Relaxed surfaces of IrNb3Mo2Te8 (P1)

Miller indices refer to the conventional cell with roughly a = 7.3 Å, b = 7.0 Å, c = 7.2 Å, alpha = 95.0°, beta = 91.3°, gamma = 92.3°. A slab's termination, or an adsorbate's site, needn't be the most stable one. Unless it was free, the lattice is the bulk crystal's, which may come from another functional.

A (010) slab (2 Ir, 4 Mo, 6 Nb and 16 Te atoms), relaxed in RPBE with the first 14 atoms held:
28
Lattice="7.302 0 0 0.088 7.412 0 0 0 27.5715" pbc="T T F"
Te 2.731 2.134 6.169
Te 1.749 5.953 6.923
Te 6.317 2.911 7.179
Mo 3.927 4.315 7.316
Te 5.29 6.663 7.974
Nb 1.533 3.606 8.329
Nb 4.04 1.817 8.666
Ir 2.977 5.971 9.336
Nb 5.525 4.404 9.553
Te 1.663 1.1 9.906
Mo 3.19 3.408 10.681
Te 0.858 4.926 10.681
Te 5.581 2.005 11.01
Te 4.412 5.835 11.651
Te 2.637 2.741 13.438
Te 1.516 6.723 14.262
Mo 3.744 5.141 14.354
Te 6.169 3.703 14.506
Te 5.124 7.404 15.299
Nb 1.475 4.296 15.583
Nb 3.914 2.585 15.94
Ir 2.834 6.61 16.607
Nb 5.331 5.126 16.84
Te 1.514 1.797 17.226
Mo 3.017 4.071 17.891
Te 0.681 5.576 18.016
Te 5.364 2.709 18.356
Te 4.122 6.418 18.973

A (010) slab with H added as an adsorbate (1 H, 2 Ir, 4 Mo, 6 Nb and 16 Te atoms), relaxed in RPBE with the first 14 atoms held:
29
Lattice="7.302 0 0 0.088 7.412 0 0 0 27.5715" pbc="T T F"
Te 2.731 2.134 6.169
Te 1.749 5.953 6.923
Te 6.317 2.911 7.179
Mo 3.927 4.315 7.316
Te 5.29 6.663 7.974
Nb 1.533 3.606 8.329
Nb 4.04 1.817 8.666
Ir 2.977 5.971 9.336
Nb 5.525 4.404 9.553
Te 1.663 1.1 9.906
Mo 3.19 3.408 10.681
Te 0.858 4.926 10.681
Te 5.581 2.005 11.01
Te 4.412 5.835 11.651
Te 2.576 2.753 13.433
Te 1.464 6.707 14.202
Mo 3.701 5.124 14.378
Te 6.069 3.671 14.495
Te 5.099 7.379 15.246
Nb 1.378 4.304 15.532
Nb 3.829 2.434 15.966
Ir 2.776 6.672 16.555
Nb 5.301 5.138 16.839
Te 1.466 1.806 17.21
Mo 3.024 4.111 17.861
Te 0.658 5.564 17.984
Te 5.354 2.668 18.253
Te 4.075 6.474 18.923
H 2.868 3.53 19.488

A (010) slab with H added as an adsorbate (1 H, 2 Ir, 4 Mo, 6 Nb and 16 Te atoms), relaxed in RPBE with the first 14 atoms held:
29
Lattice="7.302 0 0 0.088 7.412 0 0 0 27.5715" pbc="T T F"
Te 4.056 6.372 6.109
Te 5.297 2.659 6.722
Te 0.618 5.532 7.074
Mo 2.952 4.028 7.189
Te 1.441 1.749 7.854
Nb 5.264 5.077 8.241
Ir 2.77 6.572 8.476
Nb 3.84 2.513 9.127
Nb 1.415 4.244 9.504
Te 5.072 7.36 9.775
Te 6.092 3.626 10.57
Mo 3.695 5.093 10.708
Te 1.473 6.665 10.837
Te 2.609 2.71 11.651
Te 4.335 5.782 13.44
Te 5.47 1.912 14.097
Mo 3.111 3.35 14.435
Te 0.764 4.849 14.367
Te 1.544 1.033 15.1
Nb 5.438 4.328 15.548
Ir 2.884 5.924 15.727
Nb 3.882 1.645 16.372
Nb 1.452 3.537 16.769
Te 5.182 6.61 17.116
Te 6.191 2.895 17.886
Mo 3.806 4.323 17.876
Te 1.626 5.938 18.13
Te 2.658 2.059 18.884
H 4.068 4.576 19.559

A (010) slab with H added as an adsorbate (1 H, 2 Ir, 4 Mo, 6 Nb and 16 Te atoms), relaxed in RPBE with the first 14 atoms held:
29
Lattice="7.302 0 0 0.088 7.412 0 0 0 27.5715" pbc="T T F"
Te 4.056 6.372 6.109
Te 5.297 2.659 6.722
Te 0.618 5.532 7.074
Mo 2.952 4.028 7.189
Te 1.441 1.749 7.854
Nb 5.264 5.077 8.241
Ir 2.77 6.572 8.476
Nb 3.84 2.513 9.127
Nb 1.415 4.244 9.504
Te 5.072 7.36 9.775
Te 6.092 3.626 10.57
Mo 3.695 5.093 10.708
Te 1.473 6.665 10.837
Te 2.609 2.71 11.651
Te 4.288 5.759 13.454
Te 5.362 1.872 14.167
Te 0.747 4.869 14.159
Mo 3.033 3.333 14.474
Te 1.435 1.042 15.091
Nb 5.48 4.343 15.546
Ir 2.747 5.925 15.691
Nb 3.757 1.725 16.475
H 7.024 4.81 16.64
Nb 1.154 3.564 16.651
Te 5.024 6.569 17.128
Mo 3.666 4.205 17.638
Te 5.991 2.726 17.972
Te 1.556 5.862 18.14
Te 2.351 2.129 18.874

A (010) slab with S added as an adsorbate (2 Ir, 4 Mo, 6 Nb, 1 S and 16 Te atoms), relaxed in RPBE with the first 14 atoms held:
29
Lattice="7.302 0 0 0.088 7.412 0 0 0 27.5715" pbc="T T F"
Te 4.056 6.372 6.109
Te 5.297 2.659 6.722
Te 0.618 5.532 7.074
Mo 2.952 4.028 7.189
Te 1.441 1.749 7.854
Nb 5.264 5.077 8.241
Ir 2.77 6.572 8.476
Nb 3.84 2.513 9.127
Nb 1.415 4.244 9.504
Te 5.072 7.36 9.775
Te 6.092 3.626 10.57
Mo 3.695 5.093 10.708
Te 1.473 6.665 10.837
Te 2.609 2.71 11.651
Te 4.412 5.832 13.401
Te 5.579 2.009 14.033
Te 0.851 4.922 14.336
Mo 3.198 3.395 14.42
Te 1.693 1.111 15.259
Nb 5.554 4.423 15.522
Ir 2.997 5.915 15.714
Nb 4.105 1.933 16.422
Nb 1.595 3.629 16.748
Te 5.273 6.683 17.101
Te 6.357 2.981 17.828
Mo 3.897 4.406 17.976
Te 1.701 6.052 18.07
Te 2.657 1.982 18.926
S 3.795 3.841 20.225

A (010) slab with S added as an adsorbate (2 Ir, 4 Mo, 6 Nb, 1 S and 16 Te atoms), relaxed in RPBE with the first 14 atoms held:
29
Lattice="7.302 0 0 0.088 7.412 0 0 0 27.5715" pbc="T T F"
Te 4.056 6.372 6.109
Te 5.297 2.659 6.722
Te 0.618 5.532 7.074
Mo 2.952 4.028 7.189
Te 1.441 1.749 7.854
Nb 5.264 5.077 8.241
Ir 2.77 6.572 8.476
Nb 3.84 2.513 9.127
Nb 1.415 4.244 9.504
Te 5.072 7.36 9.775
Te 6.092 3.626 10.57
Mo 3.695 5.093 10.708
Te 1.473 6.665 10.837
Te 2.609 2.71 11.651
Te 4.415 5.848 13.403
Te 5.609 2.061 13.998
Mo 3.205 3.414 14.427
Te 0.863 4.903 14.387
Te 1.683 1.159 15.244
Nb 5.544 4.391 15.548
Ir 3.011 5.953 15.719
Nb 4.136 1.993 16.406
Nb 1.631 3.675 16.823
Te 5.37 6.776 16.917
Te 6.361 3.049 17.931
Te 1.632 6.157 18.017
Mo 3.987 4.786 18.284
Te 2.941 2.272 18.895
S 4.315 5.424 20.31

A (010) slab with S added as an adsorbate (2 Ir, 4 Mo, 6 Nb, 1 S and 16 Te atoms), relaxed in RPBE with the first 14 atoms held:
29
Lattice="7.302 0 0 0.088 7.412 0 0 0 27.5715" pbc="T T F"
Te 2.731 2.134 6.169
Te 1.749 5.953 6.923
Te 6.317 2.911 7.179
Mo 3.927 4.315 7.316
Te 5.29 6.663 7.974
Nb 1.533 3.606 8.329
Nb 4.04 1.817 8.666
Ir 2.977 5.971 9.336
Nb 5.525 4.404 9.553
Te 1.663 1.1 9.906
Mo 3.19 3.408 10.681
Te 0.858 4.926 10.681
Te 5.581 2.005 11.01
Te 4.412 5.835 11.651
Te 2.577 2.776 13.438
Te 1.483 6.732 14.201
Mo 3.719 5.155 14.369
Te 6.118 3.706 14.553
Te 4.989 0.023 15.261
Nb 1.411 4.332 15.558
Nb 3.854 2.628 15.951
Ir 2.782 6.65 16.563
Nb 5.269 5.182 16.855
Te 1.464 1.831 17.144
Mo 3.009 4.115 18.048
Te 0.667 5.622 18.001
Te 5.468 2.685 18.296
Te 4.063 6.558 18.936
S 3.574 3.021 20.005

A (010) slab (2 Ir, 4 Mo, 6 Nb and 16 Te atoms), relaxed in RPBE with the first 14 atoms held:
28
Lattice="7.302 0 0 0.088 7.412 0 0 0 27.5715" pbc="T T F"
Te 4.056 6.372 6.109
Te 5.297 2.659 6.722
Te 0.618 5.532 7.074
Mo 2.952 4.028 7.189
Te 1.441 1.749 7.854
Nb 5.264 5.077 8.241
Ir 2.77 6.572 8.476
Nb 3.84 2.513 9.127
Nb 1.415 4.244 9.504
Te 5.072 7.36 9.775
Te 6.092 3.626 10.57
Mo 3.695 5.093 10.708
Te 1.473 6.665 10.837
Te 2.609 2.71 11.651
Te 4.327 5.772 13.432
Te 5.477 1.866 14.131
Te 0.768 4.854 14.302
Mo 3.116 3.316 14.458
Te 1.58 1.004 15.155
Nb 5.45 4.316 15.509
Ir 2.858 5.902 15.72
Nb 3.937 1.711 16.469
Nb 1.378 3.518 16.69
Te 5.174 6.546 17.124
Mo 3.79 4.199 17.702
Te 6.195 2.824 17.915
Te 1.619 5.847 18.124
Te 2.557 2.062 18.905
